Relaxed structures from a DFT study of these cases:
- Sc in place of one Ru atom 1.3 Å below the Al-terminated RuAl(100) surface
- Sc in place of one Ru atom 4.3 Å below the Al-terminated RuAl(100) surface

They can include metastable forms, forms that only their symmetry keeps from distorting, and reference structures, such as a clean host or a free molecule. Many lattices were held, and may come from another functional. Learned potentials proposed many of the starting structures, and made any amorphous part.

A slab (40 Al, 31 Ru and 1 Sc atoms), relaxed in rev-vdW-DF2 with the first 24 atoms held:
72
Lattice="8.4615 0 0 0 8.4615 0 0 0 25.5" pbc="T T F"
Al 0 0 5.5
Al 4.231 0 5.5
Al 2.115 2.115 5.5
Al 6.346 2.115 5.5
Al 0 4.231 5.5
Al 4.231 4.231 5.5
Al 2.115 6.346 5.5
Al 6.346 6.346 5.5
Ru 2.115 0 6.996
Ru 6.346 0 6.996
Ru 0 2.115 6.996
Ru 4.231 2.115 6.996
Ru 2.115 4.231 6.996
Ru 6.346 4.231 6.996
Ru 0 6.346 6.996
Ru 4.231 6.346 6.996
Al 0 0 8.492
Al 4.231 0 8.492
Al 2.115 2.115 8.492
Al 6.346 2.115 8.492
Al 0 4.231 8.492
Al 4.231 4.231 8.492
Al 2.115 6.346 8.492
Al 6.346 6.346 8.492
Ru 2.115 0 9.978
Ru 6.346 0 9.993
Ru 0.001 2.114 9.99
Ru 4.23 2.114 9.99
Ru 2.115 4.231 9.993
Ru 6.346 4.231 9.977
Ru 0.001 6.347 9.99
Ru 4.23 6.347 9.99
Al 0.028 0 11.483
Al 4.203 0 11.484
Al 2.116 2.088 11.483
Al 6.347 2.136 11.48
Al 4.252 4.231 11.48
Al 8.441 4.23 11.48
Al 6.346 6.325 11.481
Al 2.116 6.374 11.484
Ru 6.346 0 12.914
Ru 2.115 4.231 12.915
Ru 0 2.116 12.988
Ru 4.232 2.116 12.988
Ru 6.346 4.23 13.001
Ru -0.001 6.345 12.988
Ru 4.232 6.345 12.989
Ru 2.115 0 13.116
Al 4.37 0 14.395
Al 8.321 -0.001 14.395
Al 2.116 2.255 14.395
Al 2.115 6.207 14.395
Al 6.346 2.097 14.452
Al 0.018 4.23 14.452
Al 4.213 4.231 14.452
Al 6.346 6.363 14.452
Sc 2.115 0 15.946
Ru 6.346 -0.001 16.048
Ru 2.115 4.231 16.048
Ru 6.346 4.23 15.968
Ru 0.069 2.046 16.085
Ru 4.164 2.047 16.084
Ru 0.068 6.413 16.085
Ru 4.163 6.414 16.086
Al 6.347 2.151 17.261
Al 4.267 4.23 17.261
Al 8.426 4.23 17.262
Al 6.346 6.309 17.262
Al 4.362 0 17.474
Al 8.33 -0.001 17.474
Al 2.117 2.247 17.474
Al 2.115 6.215 17.474

A slab (40 Al, 31 Ru and 1 Sc atoms), relaxed in rev-vdW-DF2 with the first 24 atoms held:
72
Lattice="8.4615 0 0 0 8.4615 0 0 0 25.5" pbc="T T F"
Al 0 0 5.5
Al 4.231 0 5.5
Al 2.115 2.115 5.5
Al 6.346 2.115 5.5
Al 0 4.231 5.5
Al 4.231 4.231 5.5
Al 2.115 6.346 5.5
Al 6.346 6.346 5.5
Ru 2.115 0 6.996
Ru 6.346 0 6.996
Ru 0 2.115 6.996
Ru 4.231 2.115 6.996
Ru 2.115 4.231 6.996
Ru 6.346 4.231 6.996
Ru 0 6.346 6.996
Ru 4.231 6.346 6.996
Al 0 0 8.492
Al 4.231 0 8.492
Al 2.115 2.115 8.492
Al 6.346 2.115 8.492
Al 0 4.231 8.492
Al 4.231 4.231 8.492
Al 2.115 6.346 8.492
Al 6.346 6.346 8.492
Ru 0 2.116 9.944
Ru 4.231 6.346 9.944
Ru 2.121 0.006 9.995
Ru 6.34 0.006 9.995
Ru 4.231 2.115 10.003
Ru 2.121 4.225 9.994
Ru 6.34 4.225 9.995
Ru 0 6.346 10.093
Al 0 0.123 11.414
Al 0 4.108 11.414
Al 2.238 6.346 11.414
Al 6.223 6.346 11.414
Al 4.231 0.013 11.514
Al 2.128 2.115 11.514
Al 6.333 2.115 11.514
Al 4.231 4.218 11.514
Ru 0 2.115 12.998
Ru 4.23 2.116 13.029
Ru 2.054 4.292 13.013
Ru 6.408 4.292 13.013
Sc 0 6.346 13.026
Ru 4.231 6.346 12.998
Ru 2.054 8.4 13.013
Ru 6.407 8.4 13.013
Al 2.113 2.116 14.496
Al 6.347 2.116 14.496
Al 4.231 4.233 14.496
Al 4.23 8.46 14.496
Al 0 0.163 14.584
Al 0 4.067 14.583
Al 2.279 6.346 14.584
Al 6.182 6.346 14.584
Ru 0 6.347 15.869
Ru 4.23 2.117 16.06
Ru 2.108 4.238 16.096
Ru 6.353 4.238 16.097
Ru 2.108 8.455 16.096
Ru 6.353 8.455 16.096
Ru 0 2.116 16.161
Ru 4.23 6.347 16.161
Al 4.23 0.016 17.347
Al 2.13 2.116 17.347
Al 6.331 2.116 17.347
Al 4.23 4.217 17.347
Al 0 4.282 17.351
Al 2.064 6.346 17.351
Al 6.397 6.347 17.351
Al 0 8.411 17.351
